Relaxed point defects in LuV6S8 (P2/m)

Each is one defect in a periodic cell, named by the atoms that it adds and removes. Nearby atoms may have rearranged, and its site needn't be the most stable one. Unless it was free, the lattice is the bulk crystal's, which may come from another functional.

One interstitial He atom (HeLu4S32V24), relaxed in r2SCAN with the lattice free:
61
Lattice="4.1688 0 11.8759 -2.0068 -7.1439 11.8479 2.0068 -7.1439 -11.8479" pbc="T T T"
V 2.022 -7.079 -8.93
Lu 1.033 -8.929 -5.938
Lu 1.011 -5.36 -5.937
S 2.085 -7.145 -4.295
V 3.132 -8.95 -2.914
V 3.135 -5.377 -2.914
S 1.041 -12.481 -1.428
S 1.042 -8.903 -1.427
S 4.16 -7.115 -1.418
S 1.04 -5.329 -1.427
V 0.017 -10.731 -0.013
V 3.102 -8.863 0.004
V 0.017 -7.151 -0.013
V 3.109 -5.293 -0.002
V 0.017 -3.583 -0.013
S 2.046 -10.684 1.424
S 2.049 -7.108 1.42
S 2.058 -3.54 1.414
V 0.018 -10.636 2.923
V 3.068 -8.948 2.919
V 0.015 -7.051 2.919
V 3.079 -5.382 2.918
V 0.045 -3.492 2.918
S 1.017 -12.445 4.231
S 1.015 -8.831 4.23
S 1.042 -5.28 4.249
S 1.043 -1.708 4.249
S 4.167 -10.721 4.272
S 4.125 -7.155 4.299
S 4.125 -3.578 4.296
He 2.102 -10.639 5.925
Lu -1 -8.929 5.911
Lu -0.977 -5.36 5.911
S 3.185 -12.445 7.619
S 0.036 -10.721 7.578
S 3.188 -8.831 7.62
S 0.078 -7.155 7.551
S 3.161 -5.281 7.601
S 0.077 -3.578 7.554
S 3.16 -1.708 7.601
V 4.184 -10.636 8.927
V 1.134 -8.948 8.931
V 4.188 -7.051 8.931
V 1.124 -5.382 8.933
V 4.158 -3.492 8.932
S 2.156 -10.684 10.427
S -0.966 -8.908 10.419
S 2.154 -7.108 10.43
S 2.145 -3.54 10.436
V 1.101 -8.863 11.846
V -1.99 -7.162 11.835
V 1.094 -5.293 11.852
S 3.161 -12.481 13.278
S 3.161 -8.903 13.277
S 0.043 -7.115 13.268
S 3.162 -5.329 13.277
S 3.161 -1.764 13.28
V 1.07 -8.95 14.764
V 1.068 -5.377 14.764
S 2.118 -7.145 16.145
V 2.181 -7.079 20.78
